Relaxed structures: NiSb with Sn on 3 of 10 Sb sites

The cell and atoms relaxed within their starting symmetry. The learned potential PET-MAD chose the sites of any additives.

The crystal (Ni10Sb7Sn3), relaxed in r2SCAN:
{"group": "C2", "cell": {"a": 15.578, "b": 6.812, "c": 6.426, "beta": 93.09}, "sites": [["Ni", "4c", 0.0507, 0.1535, 0.349], ["Ni", "4c", 0.0514, 0.6478, 0.8552], ["Ni", "4c", 0.1511, 0.1478, 0.0534], ["Ni", "4c", 0.1516, 0.6504, 0.5523], ["Ni", "4c", 0.2483, 0.6506, 0.2478], ["Sb", "2a", 0, 0.3138, 0], ["Sb", "4c", 0.0972, 0.8175, 0.2063], ["Sb", "4c", 0.1994, 0.3174, 0.4033], ["Sb", "4c", 0.1996, 0.4811, 0.9], ["Sn", "2b", 0, 0.4858, 0.5], ["Sn", "4c", 0.0992, 0.9841, 0.6996]]}
